Relaxed surfaces of GaV3O9 (P63/m)

Miller indices refer to the conventional cell with roughly a = 7.2 Å, c = 9.9 Å. A slab's termination, or an adsorbate's site, needn't be the most stable one. Unless it was free, the lattice is the bulk crystal's, which may come from another functional.

A (10-12) slab (4 Ga, 36 O and 12 V atoms), relaxed in r2SCAN with the first 22 atoms held:
52
Lattice="7.4197 0 0 0 16.2013 0 0 0 24.1778" pbc="T T F"
O 2.471 10.071 8.866
O 1.039 7.654 9.017
O 5.271 9.628 9.206
V 3.347 1.345 9.346
O 5.844 6.916 9.584
V 1.933 8.727 9.898
O 5.286 14.557 9.936
V 5.124 8.228 10.281
O 3.387 7.926 10.513
O 2.671 13.819 10.503
O 0.537 5.489 10.679
O 3.173 1.429 10.986
O 1.039 9.3 11.162
O 0.323 15.193 11.152
V 6.005 14.891 11.384
O 5.844 8.562 11.729
V 1.777 14.392 11.767
O 5.286 0.002 12.081
V 0.363 5.573 12.319
O 5.858 13.492 12.459
O 2.671 15.465 12.648
O 1.239 13.048 12.799
O 1.484 3.334 6.041
O 6.232 2.633 6.619
O 4.198 10.39 6.805
O 3.905 4.013 7.061
V 2.178 3.759 7.385
V 5.385 3.333 7.747
O 1.465 5.189 7.997
V 4.052 10.728 8.326
O 6.267 4.578 8.493
O 4.029 12.476 8.462
O 2.16 2.347 8.599
O 3.231 15.912 8.695
Ga 0.05 5.908 8.948
O 4.873 2.019 8.951
Ga 3.735 14.186 9.05
Ga 7.395 8.932 12.614
Ga 3.662 1.008 12.716
O 6.255 4.906 12.715
O 0.482 7.208 12.969
O 4.87 2.344 13.146
O 1.547 4.567 13.065
O 7.102 10.643 13.203
V 7.077 12.391 13.339
O 2.267 1.73 13.691
V 5.746 3.58 13.908
V 1.534 3.159 14.283
O 7.226 2.888 14.586
O 6.931 12.729 14.86
O 4.894 4.262 15.044
O 2.204 3.6 15.634
